Relaxed structures: Cmcm V2B3(010) on I-42m Cu2CdSnTe4(001)

4 cells of V2B3(010) on 1 of Cu2CdSnTe4(001), with [100] along [100]; the film is strained by +4.7% and +2.9% in the plane and −1.1% along its normal. The learned potential PET-MAD placed the film on the substrate, for up to three pairs of terminations. DFT then relaxed up to 6 Å on each side of the interface, with the rest of the substrate held and the rest of the film rigid, and the same atoms of each slab alone.

The interface (48 B, 4 Cd, 8 Cu, 4 Sn, 16 Te and 32 V atoms), relaxed in r2SCAN+rVV10:
112
Lattice="6.2137 0 0 0 6.2137 0 0 0 53.76" pbc="T T F"
Cu 3.115 0.028 6.649
Te 4.884 1.679 6.643
Te 1.371 4.562 6.643
Cd 3.104 3.095 8.351
Sn 6.209 6.207 8.423
Te 1.55 1.54 10.16
Te 4.655 4.668 10.159
Cu 3.107 0 11.486
Cu 0 3.107 11.486
Te 4.648 1.566 12.82
Te 1.566 4.648 12.82
Cd 0 0 14.574
Sn 3.107 3.107 14.574
Te 1.566 1.566 16.328
Te 4.648 4.648 16.328
Cu 3.107 0 17.662
Cu 0 3.107 17.662
Te 4.673 1.541 18.995
Te 1.541 4.673 18.995
Sn 0 0 20.749
Cd 3.107 3.107 20.749
Te 1.541 1.541 22.503
Te 4.673 4.673 22.503
Cu 3.107 0 23.837
Cu 0 3.107 23.837
Te 4.861 1.287 25.226
Te 1.761 4.527 25.316
Cd 1.522 1.185 25.994
Sn 4.384 3.804 26.44
Te 1.233 2.764 28.634
Te 4.305 6.099 28.768
Cu 4.276 2.903 28.995
V 2.717 1.369 30.527
V 5.894 1.377 30.516
V 2.714 4.469 30.49
V 5.894 4.468 30.491
B 4.305 2.925 31.128
B 1.196 6.026 31.128
B 1.197 2.92 31.23
B 4.303 6.036 31.237
B 4.305 1.384 32.036
B 1.194 4.485 32.048
B 4.303 4.469 32.016
B 1.196 1.357 32.06
V 2.775 2.929 32.915
V 5.832 2.927 32.914
V 2.738 6.028 32.928
V 5.869 6.029 32.926
B 1.196 1.369 33.783
B 4.304 1.374 33.775
B 1.197 4.478 33.778
B 4.304 4.477 33.768
B 1.196 2.924 34.61
B 4.303 2.926 34.615
B 1.196 6.03 34.618
B 4.304 6.03 34.609
V 2.75 1.371 35.473
V 5.857 1.371 35.473
V 2.75 4.477 35.473
V 5.857 4.477 35.473
B 1.196 2.924 36.333
B 4.303 2.924 36.333
B 1.196 6.031 36.333
B 4.303 6.031 36.333
B 1.196 1.37 37.262
B 4.303 1.37 37.262
B 1.196 4.476 37.262
B 4.303 4.476 37.262
V 2.75 2.923 37.899
V 5.857 2.923 37.899
V 2.75 6.03 37.899
V 5.857 6.03 37.899
V 1.195 1.369 39.548
V 4.302 1.369 39.548
V 1.195 4.476 39.548
V 4.302 4.476 39.548
B 2.749 2.922 40.187
B 5.856 2.922 40.187
B 2.749 6.029 40.187
B 5.856 6.029 40.187
B 2.75 1.369 41.115
B 5.857 1.369 41.115
B 2.75 4.476 41.115
B 5.857 4.476 41.115
V 1.196 2.923 41.975
V 4.303 2.923 41.975
V 1.196 6.03 41.975
V 4.303 6.03 41.975
B 2.749 1.371 42.835
B 5.856 1.371 42.835
B 2.749 4.478 42.835
B 5.856 4.478 42.835
B 2.749 2.925 43.665
B 5.856 2.925 43.665
B 2.749 6.031 43.665
B 5.856 6.031 43.665
V 1.196 1.371 44.504
V 4.303 1.371 44.504
V 1.196 4.478 44.504
V 4.303 4.478 44.504
B 2.747 2.925 45.391
B 5.854 2.925 45.391
B 2.747 6.032 45.391
B 5.854 6.032 45.391
B 2.747 1.369 46.344
B 5.854 1.369 46.344
B 2.747 4.476 46.344
B 5.854 4.476 46.344
V 1.193 2.924 46.827
V 4.3 2.924 46.827
V 1.193 6.031 46.827
V 4.3 6.031 46.827

The strained slab of Cmcm V2B3(010) alone (48 B and 32 V atoms), relaxed in r2SCAN+rVV10:
80
Lattice="6.2137 0 0 0 6.2137 0 0 0 30.24" pbc="T T F"
V 0.081 1.4 6.974
V 3.187 1.398 6.974
V 0.081 4.506 6.975
V 3.187 4.507 6.975
B 1.634 2.953 7.51
B 4.741 2.953 7.51
B 1.634 6.06 7.51
B 4.741 6.06 7.51
B 1.634 1.399 8.429
B 4.741 1.4 8.428
B 1.634 4.506 8.429
B 4.741 4.506 8.429
V 0.08 2.953 9.332
V 3.188 2.954 9.332
V 0.081 6.06 9.332
V 3.187 6.06 9.332
B 1.634 1.4 10.174
B 4.741 1.4 10.174
B 1.634 4.507 10.174
B 4.741 4.507 10.174
B 1.634 2.953 11.009
B 4.741 2.953 11.009
B 1.634 6.06 11.009
B 4.741 6.06 11.009
V 0.081 1.4 11.867
V 3.187 1.4 11.867
V 0.081 4.507 11.867
V 3.187 4.507 11.867
B 1.634 2.953 12.727
B 4.74 2.953 12.727
B 1.634 6.06 12.727
B 4.74 6.06 12.727
B 1.633 1.399 13.656
B 4.74 1.399 13.656
B 1.633 4.506 13.656
B 4.74 4.506 13.656
V 0.081 2.952 14.293
V 3.187 2.952 14.293
V 0.081 6.059 14.293
V 3.187 6.059 14.293
V 1.633 1.398 15.942
V 4.74 1.398 15.942
V 1.633 4.505 15.942
V 4.74 4.505 15.942
B 0.079 2.952 16.581
B 3.186 2.952 16.581
B 0.079 6.058 16.581
B 3.186 6.058 16.581
B 0.08 1.399 17.51
B 3.187 1.399 17.51
B 0.08 4.505 17.51
B 3.187 4.505 17.51
V 1.633 2.952 18.369
V 4.74 2.952 18.369
V 1.633 6.059 18.369
V 4.74 6.059 18.369
B 0.08 1.4 19.23
B 3.187 1.4 19.23
B 0.08 4.507 19.23
B 3.187 4.507 19.23
B 0.08 2.954 20.059
B 3.187 2.954 20.059
B 0.08 6.061 20.059
B 3.187 6.061 20.059
V 1.633 1.4 20.898
V 4.74 1.4 20.898
V 1.633 4.507 20.898
V 4.74 4.507 20.898
B 0.078 2.954 21.785
B 3.184 2.954 21.785
B 0.078 6.061 21.785
B 3.184 6.061 21.785
B 0.078 1.398 22.738
B 3.185 1.398 22.738
B 0.078 4.505 22.738
B 3.185 4.505 22.738
V 1.631 2.953 23.221
V 4.737 2.953 23.221
V 1.631 6.06 23.221
V 4.737 6.06 23.221
